Relaxed structures from a DFT study of Ga2O3 (C2/m); β-gallia-type structure, axes b < c < a, β = 104°, in tension along [10-1]

They can include metastable forms, forms that only their symmetry keeps from distorting, and reference structures, such as a clean host or a free molecule. Many lattices were held, and may come from another functional.

The crystal (Ga2O3), relaxed in r2SCAN with its tensile strain held at 1% and its other strains free:
{"group": "C2/m", "cell": {"a": 12.382, "b": 3.037, "c": 5.821, "beta": 104.34}, "sites": [["Ga", "4i", 0.0906, 0, 0.7925], ["Ga", "4i", 0.1582, 0.5, 0.314], ["O", "4i", 0.0036, 0.5, 0.7426], ["O", "4i", 0.1637, 0, 0.1086], ["O", "4i", 0.1736, 0, 0.5635]]}

The crystal (Ga2O3), relaxed in r2SCAN with its tensile strain held at 2.5% and its other strains free:
{"group": "C2/m", "cell": {"a": 12.55, "b": 3.027, "c": 5.826, "beta": 105.12}, "sites": [["Ga", "4i", 0.0904, 0, 0.7897], ["Ga", "4i", 0.1576, 0.5, 0.3138], ["O", "4i", 0.0034, 0.5, 0.7407], ["O", "4i", 0.1624, 0, 0.1082], ["O", "4i", 0.1741, 0, 0.5644]]}

The crystal (Ga2O3), relaxed in r2SCAN with its tensile strain held at 5% and its other strains free:
{"group": "C2/m", "cell": {"a": 12.849, "b": 3.009, "c": 5.825, "beta": 106.25}, "sites": [["Ga", "4i", 0.0898, 0, 0.2852], ["Ga", "4i", 0.1561, 0.5, 0.8144], ["O", "4i", 0.0031, 0.5, 0.2378], ["O", "4i", 0.16, 0, 0.6079], ["O", "4i", 0.1745, 0, 0.0657]]}

The crystal (Ga2O3), relaxed in r2SCAN with its tensile strain held at 7.5% and its other strains free:
{"group": "C2/m", "cell": {"a": 13.152, "b": 2.992, "c": 5.826, "beta": 107.31}, "sites": [["Ga", "4i", 0.0897, 0, 0.2823], ["Ga", "4i", 0.1541, 0.5, 0.8157], ["O", "4i", 0.0034, 0.5, 0.2361], ["O", "4i", 0.158, 0, 0.6088], ["O", "4i", 0.1742, 0, 0.0668]]}

The crystal (Ga2O3), relaxed in r2SCAN with its tensile strain held at 12.5% and its other strains free:
{"group": "C2/m", "cell": {"a": 13.999, "b": 2.957, "c": 5.763, "beta": 107.07}, "sites": [["Ga", "4i", 0.0892, 0, 0.2903], ["Ga", "4i", 0.1394, 0.5, 0.8243], ["O", "4i", 0.0068, 0.5, 0.2435], ["O", "4i", 0.1533, 0, 0.6197], ["O", "4i", 0.1636, 0, 0.0664]]}

The crystal (Ga2O3), relaxed in r2SCAN with its tensile strain held at 8.75% and its other strains free:
{"group": "C2/m", "cell": {"a": 13.319, "b": 2.983, "c": 5.821, "beta": 107.7}, "sites": [["Ga", "4i", 0.0896, 0, 0.2815], ["Ga", "4i", 0.1524, 0.5, 0.8167], ["O", "4i", 0.0038, 0.5, 0.2358], ["O", "4i", 0.157, 0, 0.6098], ["O", "4i", 0.1735, 0, 0.0671]]}

The crystal (Ga2O3), relaxed in r2SCAN with its tensile strain held at 11.25% and its other strains free:
{"group": "C2/m", "cell": {"a": 13.726, "b": 2.965, "c": 5.79, "beta": 107.78}, "sites": [["Ga", "4i", 0.0896, 0, 0.2841], ["Ga", "4i", 0.1454, 0.5, 0.8204], ["O", "4i", 0.0055, 0.5, 0.239], ["O", "4i", 0.1549, 0, 0.6146], ["O", "4i", 0.169, 0, 0.0667]]}

The crystal (Ga2O3), relaxed in r2SCAN with its tensile strain held at 10.63% and its other strains free:
{"group": "C2/m", "cell": {"a": 13.605, "b": 2.97, "c": 5.803, "beta": 107.96}, "sites": [["Ga", "4i", 0.0894, 0, 0.2819], ["Ga", "4i", 0.1483, 0.5, 0.8187], ["O", "4i", 0.0047, 0.5, 0.2371], ["O", "4i", 0.1555, 0, 0.6123], ["O", "4i", 0.1711, 0, 0.067]]}

The crystal (Ga2O3), relaxed in r2SCAN with its tensile strain held at 10% and its other strains free:
{"group": "C2/m", "cell": {"a": 13.496, "b": 2.975, "c": 5.813, "beta": 107.99}, "sites": [["Ga", "4i", 0.0894, 0, 0.7812], ["Ga", "4i", 0.1503, 0.5, 0.3178], ["O", "4i", 0.0042, 0.5, 0.7361], ["O", "4i", 0.156, 0, 0.111], ["O", "4i", 0.1724, 0, 0.5673]]}

The crystal (Ga2O3), relaxed in PBEsol with its tensile strain held at 1% and its other strains free:
{"group": "C2/m", "cell": {"a": 12.405, "b": 3.044, "c": 5.817, "beta": 104.22}, "sites": [["Ga", "4i", 0.0902, 0, 0.2927], ["Ga", "4i", 0.1584, 0.5, 0.8139], ["O", "4i", 0.0034, 0.5, 0.2425], ["O", "4i", 0.1645, 0, 0.6087], ["O", "4i", 0.1736, 0, 0.0631]]}

The crystal (Ga2O3), relaxed in PBEsol with its tensile strain held at 2.5% and its other strains free:
{"group": "C2/m", "cell": {"a": 12.575, "b": 3.033, "c": 5.819, "beta": 104.99}, "sites": [["Ga", "4i", 0.0899, 0, 0.7895], ["Ga", "4i", 0.1578, 0.5, 0.3136], ["O", "4i", 0.0031, 0.5, 0.7406], ["O", "4i", 0.1632, 0, 0.1081], ["O", "4i", 0.1741, 0, 0.5639]]}

The crystal (Ga2O3), relaxed in PBEsol with its tensile strain held at 5% and its other strains free:
{"group": "C2/m", "cell": {"a": 12.861, "b": 3.015, "c": 5.824, "beta": 106.23}, "sites": [["Ga", "4i", 0.0897, 0, 0.285], ["Ga", "4i", 0.1563, 0.5, 0.8139], ["O", "4i", 0.003, 0.5, 0.2378], ["O", "4i", 0.1609, 0, 0.6079], ["O", "4i", 0.1745, 0, 0.0651]]}

The crystal (Ga2O3), relaxed in PBEsol with its tensile strain held at 7.5% and its other strains free:
{"group": "C2/m", "cell": {"a": 13.162, "b": 2.999, "c": 5.823, "beta": 107.33}, "sites": [["Ga", "4i", 0.0894, 0, 0.2814], ["Ga", "4i", 0.1544, 0.5, 0.8149], ["O", "4i", 0.0031, 0.5, 0.2356], ["O", "4i", 0.1587, 0, 0.6084], ["O", "4i", 0.1745, 0, 0.0663]]}

The crystal (Ga2O3), relaxed in PBEsol with its tensile strain held at 12.5% and its other strains free:
{"group": "C2/m", "cell": {"a": 13.976, "b": 2.965, "c": 5.763, "beta": 107.46}, "sites": [["Ga", "4i", 0.0888, 0, 0.7873], ["Ga", "4i", 0.1412, 0.5, 0.3231], ["O", "4i", 0.0061, 0.5, 0.7416], ["O", "4i", 0.1542, 0, 0.1186], ["O", "4i", 0.1657, 0, 0.5675]]}

The crystal (Ga2O3), relaxed in PBEsol with its tensile strain held at 8.75% and its other strains free:
{"group": "C2/m", "cell": {"a": 13.33, "b": 2.99, "c": 5.818, "beta": 107.71}, "sites": [["Ga", "4i", 0.0893, 0, 0.2807], ["Ga", "4i", 0.1527, 0.5, 0.8161], ["O", "4i", 0.0035, 0.5, 0.2354], ["O", "4i", 0.1577, 0, 0.6094], ["O", "4i", 0.1739, 0, 0.0669]]}

The crystal (Ga2O3), relaxed in PBEsol with its tensile strain held at 11.25% and its other strains free:
{"group": "C2/m", "cell": {"a": 13.713, "b": 2.973, "c": 5.792, "beta": 108.02}, "sites": [["Ga", "4i", 0.0892, 0, 0.7823], ["Ga", "4i", 0.1468, 0.5, 0.3198], ["O", "4i", 0.0049, 0.5, 0.7375], ["O", "4i", 0.1555, 0, 0.1139], ["O", "4i", 0.1705, 0, 0.5676]]}

The crystal (Ga2O3), relaxed in PBEsol with its tensile strain held at 10% and its other strains free:
{"group": "C2/m", "cell": {"a": 13.505, "b": 2.982, "c": 5.81, "beta": 108.03}, "sites": [["Ga", "4i", 0.0892, 0, 0.2804], ["Ga", "4i", 0.1506, 0.5, 0.8174], ["O", "4i", 0.004, 0.5, 0.2357], ["O", "4i", 0.1567, 0, 0.6109], ["O", "4i", 0.1729, 0, 0.0673]]}

The crystal (Ga2O3), relaxed in PBEsol with its tensile strain held at 10.94% and its other strains free:
{"group": "C2/m", "cell": {"a": 13.652, "b": 2.976, "c": 5.799, "beta": 108.12}, "sites": [["Ga", "4i", 0.0892, 0, 0.2812], ["Ga", "4i", 0.1483, 0.5, 0.819], ["O", "4i", 0.0045, 0.5, 0.2366], ["O", "4i", 0.1559, 0, 0.6128], ["O", "4i", 0.1715, 0, 0.0676]]}

The crystal (Ga2O3), relaxed in PBEsol with its tensile strain held at 10.63% and its other strains free:
{"group": "C2/m", "cell": {"a": 13.599, "b": 2.978, "c": 5.805, "beta": 108.12}, "sites": [["Ga", "4i", 0.0892, 0, 0.2809], ["Ga", "4i", 0.1492, 0.5, 0.8185], ["O", "4i", 0.0043, 0.5, 0.2361], ["O", "4i", 0.1561, 0, 0.612], ["O", "4i", 0.1721, 0, 0.0676]]}

The crystal (Ga2O3), relaxed in RPBE with its tensile strain held at 1% and its other strains free:
{"group": "C2/m", "cell": {"a": 12.724, "b": 3.103, "c": 5.933, "beta": 104.15}, "sites": [["Ga", "4i", 0.0894, 0, 0.7927], ["Ga", "4i", 0.1579, 0.5, 0.3142], ["O", "4i", 0.0041, 0.5, 0.7419], ["O", "4i", 0.1617, 0, 0.1089], ["O", "4i", 0.1742, 0, 0.5658]]}

The crystal (Ga2O3), relaxed in RPBE with its tensile strain held at 2.5% and its other strains free:
{"group": "C2/m", "cell": {"a": 12.907, "b": 3.091, "c": 5.934, "beta": 104.84}, "sites": [["Ga", "4i", 0.0893, 0, 0.7902], ["Ga", "4i", 0.157, 0.5, 0.3145], ["O", "4i", 0.0041, 0.5, 0.7405], ["O", "4i", 0.1605, 0, 0.1088], ["O", "4i", 0.1743, 0, 0.5662]]}

The crystal (Ga2O3), relaxed in RPBE with its tensile strain held at 5% and its other strains free:
{"group": "C2/m", "cell": {"a": 13.226, "b": 3.071, "c": 5.932, "beta": 105.83}, "sites": [["Ga", "4i", 0.089, 0, 0.7869], ["Ga", "4i", 0.1551, 0.5, 0.3156], ["O", "4i", 0.0043, 0.5, 0.7389], ["O", "4i", 0.1587, 0, 0.1092], ["O", "4i", 0.1741, 0, 0.5667]]}

The crystal (Ga2O3), relaxed in RPBE with its tensile strain held at 10% and its other strains free:
{"group": "C2/m", "cell": {"a": 14.203, "b": 3.025, "c": 5.853, "beta": 104.49}, "sites": [["Ga", "4i", 0.0883, 0, 0.7927], ["Ga", "4i", 0.1371, 0.5, 0.3208], ["O", "4i", 0.008, 0.5, 0.7475], ["O", "4i", 0.1533, 0, 0.1154], ["O", "4i", 0.1609, 0, 0.5592]]}

The crystal (Ga2O3), relaxed in RPBE with its tensile strain held at 6.25% and its other strains free:
{"group": "C2/m", "cell": {"a": 13.397, "b": 3.061, "c": 5.928, "beta": 106.23}, "sites": [["Ga", "4i", 0.089, 0, 0.2859], ["Ga", "4i", 0.1536, 0.5, 0.8167], ["O", "4i", 0.0047, 0.5, 0.2386], ["O", "4i", 0.1577, 0, 0.61], ["O", "4i", 0.1736, 0, 0.0667]]}

The crystal (Ga2O3), relaxed in RPBE with its tensile strain held at 8.75% and its other strains free:
{"group": "C2/m", "cell": {"a": 13.847, "b": 3.037, "c": 5.887, "beta": 105.99}, "sites": [["Ga", "4i", 0.089, 0, 0.7882], ["Ga", "4i", 0.1454, 0.5, 0.3202], ["O", "4i", 0.0065, 0.5, 0.7421], ["O", "4i", 0.1556, 0, 0.114], ["O", "4i", 0.1683, 0, 0.5645]]}

The crystal (Ga2O3), relaxed in RPBE with its tensile strain held at 8.12% and its other strains free:
{"group": "C2/m", "cell": {"a": 13.698, "b": 3.044, "c": 5.906, "beta": 106.39}, "sites": [["Ga", "4i", 0.0891, 0, 0.2863], ["Ga", "4i", 0.1491, 0.5, 0.819], ["O", "4i", 0.0057, 0.5, 0.24], ["O", "4i", 0.1563, 0, 0.6124], ["O", "4i", 0.171, 0, 0.0658]]}

The crystal (Ga2O3), relaxed in RPBE with its tensile strain held at 7.5% and its other strains free:
{"group": "C2/m", "cell": {"a": 13.591, "b": 3.05, "c": 5.916, "beta": 106.41}, "sites": [["Ga", "4i", 0.0891, 0, 0.7858], ["Ga", "4i", 0.1509, 0.5, 0.3181], ["O", "4i", 0.0054, 0.5, 0.7393], ["O", "4i", 0.1568, 0, 0.1114], ["O", "4i", 0.1721, 0, 0.5662]]}
